Relaxed point defects in Zn2BeCdTe4 (I-4)

Each is one defect in a periodic cell, named by the atoms that it adds and removes. Nearby atoms may have rearranged, and its site needn't be the most stable one. Unless it was free, the lattice is the bulk crystal's, which may come from another functional.

One interstitial H atom (Be6Cd6HTe24Zn12, charge +1), loosely relaxed in r2SCAN+rVV10:
49
Lattice="3.0365 -9.1096 -6.0801 3.0365 9.1096 -6.0801 9.1096 -3.0365 6.0801" pbc="T T T"
Zn 6.068 -3.003 -9.17
Zn 6.031 3.119 -8.998
Cd 9.473 -0.394 -8.667
Te 4.681 -4.491 -7.516
Te 4.692 1.528 -7.453
Te 7.361 -1.535 -7.41
Be 6.1 -5.955 -6.17
Zn 3.036 -2.968 -6.08
Be 6.044 6.101 -6.074
Zn 9.115 -3.032 -6.032
Be 6.059 0.056 -6.044
Zn 9.085 3.085 -6.023
Te 4.424 -7.26 -4.832
Te 7.562 -4.683 -4.665
Te 13.634 -4.664 -4.685
Te 4.55 -1.316 -4.669
Te 10.635 -1.325 -4.676
Te 7.576 1.398 -4.663
Te 4.562 4.735 -4.687
H 5.572 -8.263 -4.104
Zn 9.132 -6.035 -3.066
Cd 6.072 -2.976 -3.043
Cd 12.134 -2.999 -3.035
Zn 9.11 0.036 -3.032
Zn 3.022 0.054 -3.045
Cd 6.076 3.082 -3.036
Te 10.454 -10.564 -1.413
Te 4.421 -4.484 -1.364
Te 10.463 -4.507 -1.397
Te 1.68 -1.491 -1.401
Te 7.737 -1.48 -1.39
Te 4.389 1.578 -1.401
Te 10.474 1.56 -1.395
Te 7.74 4.589 -1.394
Te 7.795 -7.504 -1.332
Zn 12.066 6.035 -0.096
Be 9.132 -9.07 0.038
Be 9.1 -2.998 -0.011
Zn 12.132 0.036 0.01
Zn 6.086 0.081 -0.012
Be 9.113 3.075 -0.022
Te 10.661 -7.716 1.415
Te 7.621 -4.374 1.405
Te 4.571 -1.648 1.362
Te 10.609 -1.64 1.388
Te 7.609 1.721 1.382
Zn 6.085 -3.029 3.03
Cd 9.104 0.034 3.01
Cd 9.115 -6.053 3.051

One interstitial H atom (Be6Cd6HTe24Zn12, charge -1), relaxed in r2SCAN+rVV10:
49
Lattice="3.0365 -9.1096 -6.0801 3.0365 9.1096 -6.0801 9.1096 -3.0365 6.0801" pbc="T T T"
Zn 6.122 -2.966 -9.1
Te 4.726 -4.439 -7.464
Te 7.506 -1.472 -7.432
Te 4.746 1.549 -7.439
Be 5.304 -6.74 -6.793
Zn 3.059 -2.983 -6.055
Be 6.116 0.025 -6.064
Zn 3.049 -9.075 -6.038
Zn 3.053 3.053 -6.047
Zn 9.123 -3.027 -5.931
Te 7.614 -4.741 -4.714
Te 13.655 -4.694 -4.656
Te 4.63 -1.365 -4.673
Te 4.588 4.736 -4.661
Te 4.544 -7.468 -4.589
Te 10.672 -1.299 -4.63
Te 7.605 1.409 -4.646
Zn 9.156 -5.964 -3.063
Cd 6.206 -3.059 -3.08
Cd 6.147 -9.075 -2.984
Zn 3.062 -6.019 -3.001
Cd 12.19 -2.989 -3.014
Zn 3.107 -0.004 -3.04
Zn 9.121 0.041 -2.99
Cd 6.098 3.088 -2.994
Zn 9.111 6.089 -2.992
H 1.46 1.622 -1.528
Te 7.804 -7.522 -1.374
Te 4.458 -4.495 -1.383
Te 10.517 -4.493 -1.366
Te 1.703 -1.507 -1.369
Te 7.757 -1.488 -1.361
Te 4.461 1.507 -1.407
Te 10.502 1.563 -1.361
Te 10.447 -10.593 -1.346
Te 7.76 4.575 -1.332
Be 9.118 -9.056 0.027
Zn 6.101 -6.041 0.028
Be 3.059 -3.019 0.006
Be 9.137 -2.996 0.002
Be 9.108 3.031 0.047
Zn 6.1 0.038 0.062
Te 10.65 -7.702 1.423
Te 7.626 -4.358 1.426
Te 4.563 -1.658 1.426
Te 10.659 -1.675 1.391
Te 7.644 1.655 1.462
Cd 9.138 -6.037 3.07
Cd 9.203 -0.036 3.135

One interstitial H atom (Be6Cd6HTe24Zn12, atomic moments summing to 0.5 μB), loosely relaxed in r2SCAN+rVV10:
49
Lattice="3.0365 -9.1096 -6.0801 3.0365 9.1096 -6.0801 9.1096 -3.0365 6.0801" pbc="T T T"
Zn 6.103 -2.944 -9.166
Zn 6.05 3.114 -9.064
Cd 9.338 -0.209 -8.883
Te 4.71 -4.445 -7.553
Te 4.729 1.532 -7.458
Te 7.43 -1.525 -7.397
Be 6.064 -5.955 -6.172
Zn 3.034 -2.993 -6.067
Be 6.09 0.031 -6.052
Zn 3.043 3.064 -6.069
Zn 9.125 -3.033 -6.017
Te 4.281 -7.119 -4.986
Te 7.566 -4.704 -4.665
Te 13.646 -4.65 -4.697
Te 4.562 -1.325 -4.668
Te 10.651 -1.333 -4.66
Te 7.587 1.402 -4.655
Te 4.574 4.734 -4.681
H 5.476 -8.299 -4.023
Zn 9.108 -6.053 -3.024
Cd 6.079 -2.998 -3.039
Cd 12.159 -2.999 -3.023
Zn 3.03 0.034 -3.029
Zn 9.117 0.029 -3.027
Cd 6.066 3.065 -3.02
Te 10.419 -10.578 -1.433
Te 4.431 -4.525 -1.377
Te 10.477 -4.506 -1.393
Te 1.691 -1.5 -1.377
Te 7.747 -1.488 -1.388
Te 4.388 1.559 -1.379
Te 10.478 1.555 -1.381
Te 7.744 4.572 -1.382
Te 7.799 -7.546 -1.314
Be 9.136 -9.072 0.042
Zn 6.091 -6.04 0.047
Be 3.043 -3.032 0
Be 9.113 -3.002 -0.002
Zn 6.069 0.033 0.022
Be 9.11 3.064 0
Te 10.61 -7.675 1.437
Te 7.633 -4.374 1.414
Te 4.594 -1.712 1.369
Te 10.621 -1.642 1.403
Te 7.595 1.711 1.4
Zn 6.075 -3.044 3.03
Cd 9.104 0.034 3.041
Cd 9.108 -6.034 3.069
Zn 9.048 -3.028 5.995
